Relaxed structures: Fm-3m Al(110) on P213 OsSi(110)

3 cells of Al(110) on 1 of OsSi(110), with [1-1-2] along [001]; the film is strained by −2.6% and −2.6% in the plane and +2.9% along its normal. The learned potential PET-MAD placed the film on the substrate, for up to three pairs of terminations. DFT then relaxed up to 6 Å on each side of the interface, with the rest of the substrate held and the rest of the film rigid, and the same atoms of each slab alone.

The interface (27 Al, 28 Os and 28 Si atoms), relaxed in r2SCAN+rVV10:
83
Lattice="4.7442 0 0 0 6.7093 0 0 0 50.4" pbc="T T F"
Si 2.862 3.384 7.466
Os 0.561 2.669 8.028
Si 1.909 0.673 8.093
Os 4.227 0.17 8.802
Os 1.896 5.117 8.841
Si 4.352 4.556 9.426
Os 2.951 2.534 9.704
Si 0.427 1.802 10.243
Si 2.807 6.692 10.708
Si 1.981 3.993 11.323
Os 0.571 5.882 11.306
Os 1.798 1.683 12.164
Os 4.165 3.368 12.152
Si 4.335 1.099 12.974
Os 2.966 5.872 12.974
Si 0.409 5.032 13.552
Si 2.781 3.355 14.073
Si 1.963 0.578 14.651
Os 0.594 2.515 14.651
Os 4.15 0 15.491
Os 1.778 5.032 15.489
Os 2.966 2.517 16.329
Si 4.335 4.454 16.329
Si 0.409 1.677 16.907
Si 2.781 0 17.428
Si 1.963 3.933 18.006
Os 0.594 5.869 18.006
Os 1.778 1.677 18.843
Os 4.15 3.355 18.846
Si 4.335 1.099 19.683
Os 2.966 5.872 19.683
Si 0.409 5.032 20.261
Si 2.781 3.355 20.782
Si 1.963 0.578 21.361
Os 0.594 2.515 21.361
Os 4.15 0 22.201
Os 1.778 5.032 22.198
Os 2.966 2.517 23.038
Si 4.335 4.454 23.038
Si 0.409 1.677 23.616
Si 2.781 0 24.137
Si 1.963 3.933 24.715
Os 0.594 5.869 24.715
Os 1.789 1.671 25.549
Os 4.16 3.354 25.555
Si 4.338 1.071 26.36
Os 2.961 5.864 26.387
Si 0.415 5.039 26.984
Si 2.794 3.251 27.489
Si 1.974 0.51 28.11
Os 0.56 2.449 28.052
Os 1.823 4.913 28.906
Os 4.193 6.651 28.984
Si 4.318 4.351 29.664
Os 2.906 2.391 29.802
Si 0.455 1.67 30.395
Al 2.431 0.015 30.753
Al 1.65 3.939 31.381
Al 0.045 5.985 31.647
Al 3.963 3.16 32.266
Al 1.099 1.386 33.013
Al 2.625 5.795 33.154
Al 3.462 1.442 34.4
Al 1.794 3.594 34.362
Al 0.251 5.845 34.487
Al 1.051 1.413 35.904
Al 4.186 3.628 35.857
Al 2.637 5.866 35.926
Al 3.416 1.401 37.369
Al 1.834 3.638 37.369
Al 0.253 5.874 37.369
Al 1.043 1.401 38.833
Al 4.206 3.638 38.833
Al 2.624 5.874 38.833
Al 3.416 1.403 40.253
Al 1.835 3.64 40.253
Al 0.254 5.876 40.253
Al 1.042 1.407 41.729
Al 4.205 3.643 41.729
Al 2.624 5.88 41.729
Al 3.413 1.407 43.121
Al 1.831 3.643 43.121
Al 0.25 5.88 43.121

The slab of P213 OsSi(110) alone (28 Os and 28 Si atoms), relaxed in r2SCAN+rVV10:
56
Lattice="4.7442 0 0 0 6.7093 0 0 0 35.84" pbc="T T F"
Si 2.862 3.384 6.542
Os 0.561 2.669 7.103
Si 1.909 0.673 7.169
Os 4.227 0.17 7.877
Os 1.896 5.117 7.917
Si 4.352 4.556 8.501
Os 2.951 2.534 8.78
Si 0.427 1.802 9.319
Si 2.807 6.692 9.784
Si 1.981 3.993 10.398
Os 0.571 5.882 10.381
Os 1.798 1.683 11.239
Os 4.165 3.368 11.227
Si 4.335 1.099 12.049
Os 2.966 5.872 12.049
Si 0.409 5.032 12.627
Si 2.781 3.355 13.149
Si 1.963 0.578 13.727
Os 0.594 2.515 13.727
Os 4.15 0 14.567
Os 1.778 5.032 14.564
Os 2.966 2.517 15.404
Si 4.335 4.454 15.404
Si 0.409 1.677 15.982
Si 2.781 0 16.503
Si 1.963 3.933 17.081
Os 0.594 5.869 17.081
Os 1.778 1.677 17.919
Os 4.15 3.355 17.921
Si 4.335 1.099 18.759
Os 2.966 5.872 18.759
Si 0.409 5.032 19.337
Si 2.781 3.355 19.858
Si 1.963 0.578 20.436
Os 0.594 2.515 20.436
Os 4.15 0 21.276
Os 1.778 5.032 21.273
Os 2.966 2.517 22.113
Si 4.335 4.454 22.113
Si 0.409 1.677 22.691
Si 2.781 0 23.212
Si 1.963 3.933 23.791
Os 0.594 5.869 23.791
Os 1.803 1.664 24.596
Os 4.168 3.352 24.599
Si 4.355 1.024 25.441
Os 2.94 5.854 25.486
Si 0.423 5.013 26.092
Si 2.827 3.179 26.535
Os 0.599 2.43 27.052
Si 1.97 0.446 27.444
Os 4.288 6.569 27.916
Os 1.877 4.82 27.959
Os 2.961 2.348 28.725
Si 4.311 4.321 28.767
Si 0.545 1.645 29.346

The strained slab of Fm-3m Al(110) alone (27 Al atoms), relaxed in r2SCAN+rVV10:
27
Lattice="4.7442 0 0 0 6.7093 0 0 0 25.6" pbc="T T F"
Al 3.521 1.333 7.048
Al 1.94 3.569 7.048
Al 0.359 5.806 7.048
Al 1.147 1.335 8.443
Al 4.31 3.572 8.443
Al 2.728 5.808 8.443
Al 3.518 1.338 9.919
Al 1.936 3.574 9.919
Al 0.355 5.811 9.919
Al 1.144 1.341 11.342
Al 4.306 3.577 11.342
Al 2.725 5.814 11.342
Al 3.515 1.343 12.8
Al 1.933 3.579 12.8
Al 0.352 5.816 12.8
Al 1.142 1.343 14.264
Al 4.305 3.579 14.264
Al 2.723 5.816 14.264
Al 3.515 1.345 15.684
Al 1.934 3.582 15.684
Al 0.353 5.818 15.684
Al 1.141 1.349 17.16
Al 4.304 3.585 17.16
Al 2.723 5.822 17.16
Al 3.512 1.349 18.552
Al 1.931 3.585 18.552
Al 0.349 5.822 18.552
